Relaxed crystal structures

CaLaNi2Sb2 (P63/mmc), relaxed in r2SCAN:
{"group": "P6_3/mmc", "cell": {"a": 4.331, "c": 17.216}, "sites": [["Ca", "2a", 0, 0, 0], ["La", "2b", 0, 0, 0.25], ["Ni", "4f", "1/3", "2/3", 0.1279], ["Sb", "4f", "1/3", "2/3", 0.6211]]}

CaNi2 (Fd-3m), relaxed in r2SCAN:
{"group": "Fd-3m", "origin": 2, "cell": {"a": 7.12}, "sites": [["Ca", "8b", 0.375, 0.375, 0.375], ["Ni", "16c", 0, 0, 0]]}

Ni4Sb (I4/m), relaxed in r2SCAN:
{"group": "I4/m", "cell": {"a": 5.713, "c": 3.709}, "sites": [["Sb", "2a", 0, 0, 0], ["Ni", "8h", 0.1927, 0.4045, 0]]}

Ni5Sb (C2/m), relaxed in r2SCAN:
{"group": "C2/m", "cell": {"a": 4.421, "b": 7.713, "c": 4.412, "beta": 108.77}, "sites": [["Sb", "2a", 0, 0, 0], ["Ni", "4g", 0, 0.334, 0], ["Ni", "2d", 0, 0.5, 0.5], ["Ni", "4h", 0, 0.1745, 0.5]]}

Ni5Sb (C2/m), relaxed in PBEsol:
{"group": "C2/m", "cell": {"a": 4.405, "b": 7.711, "c": 4.37, "beta": 108.74}, "sites": [["Sb", "2a", 0, 0, 0], ["Ni", "4g", 0, 0.3341, 0], ["Ni", "2d", 0, 0.5, 0.5], ["Ni", "4h", 0, 0.1738, 0.5]]}

Ni5Sb (P-62m), relaxed in r2SCAN:
{"group": "P-62m", "cell": {"a": 4.425, "c": 4.187}, "sites": [["Sb", "1a", 0, 0, 0], ["Ni", "2c", "1/3", "2/3", 0], ["Ni", "3g", 0.35, 0, 0.5]]}

Ni3Sb (Fm-3m), relaxed in r2SCAN:
{"group": "Fm-3m", "cell": {"a": 5.865}, "sites": [["Sb", "4a", 0, 0, 0], ["Ni", "4b", 0.5, 0.5, 0.5], ["Ni", "8c", 0.25, 0.25, 0.25]]}

Ni5Sb (R32), relaxed in r2SCAN:
{"group": "R32", "cell": {"a": 4.414, "c": 12.679}, "sites": [["Sb", "3a", 0, 0, 0], ["Ni", "6c", 0, 0, 0.3332], ["Ni", "9e", 0.324, 0, 0.5]]}

Ni5Sb (C2/m), relaxed in r2SCAN:
{"group": "C2/m", "cell": {"a": 7.932, "b": 3.652, "c": 5.141, "beta": 107.21}, "sites": [["Sb", "2a", 0, 0, 0], ["Ni", "4i", 0.6654, 0, 0.8199], ["Ni", "4i", 0.329, 0, 0.6534], ["Ni", "2c", 0, 0, 0.5]]}

LaNi3 (R-3m), relaxed in r2SCAN:
{"group": "R-3m", "cell": {"a": 5.014, "c": 24.849}, "sites": [["La", "3a", 0, 0, 0], ["La", "6c", 0, 0, 0.1378], ["Ni", "3b", 0, 0, 0.5], ["Ni", "6c", 0, 0, 0.3324], ["Ni", "18h", 0.4992, 0.5008, 0.0801]]}

La3Ni8 (P-4m2), relaxed in r2SCAN:
{"group": "P-4m2", "cell": {"a": 4.959, "c": 7.367}, "sites": [["La", "1c", 0.5, 0.5, 0.5], ["La", "2g", 0, 0.5, 0.8059], ["Ni", "4j", 0.247, 0, 0.6219], ["Ni", "4k", 0.7527, 0.5, 0.1341]]}

LaNi3 (R-3m), relaxed in PBEsol:
{"group": "R-3m", "cell": {"a": 4.969, "c": 24.633}, "sites": [["La", "3a", 0, 0, 0], ["La", "6c", 0, 0, 0.1383], ["Ni", "3b", 0, 0, 0.5], ["Ni", "6c", 0, 0, 0.3324], ["Ni", "18h", 0.4993, 0.5007, 0.0808]]}

CaNi2 (Fd-3m), relaxed in PBEsol:
{"group": "Fd-3m", "origin": 2, "cell": {"a": 7.066}, "sites": [["Ca", "8b", 0.375, 0.375, 0.375], ["Ni", "16c", 0, 0, 0]]}
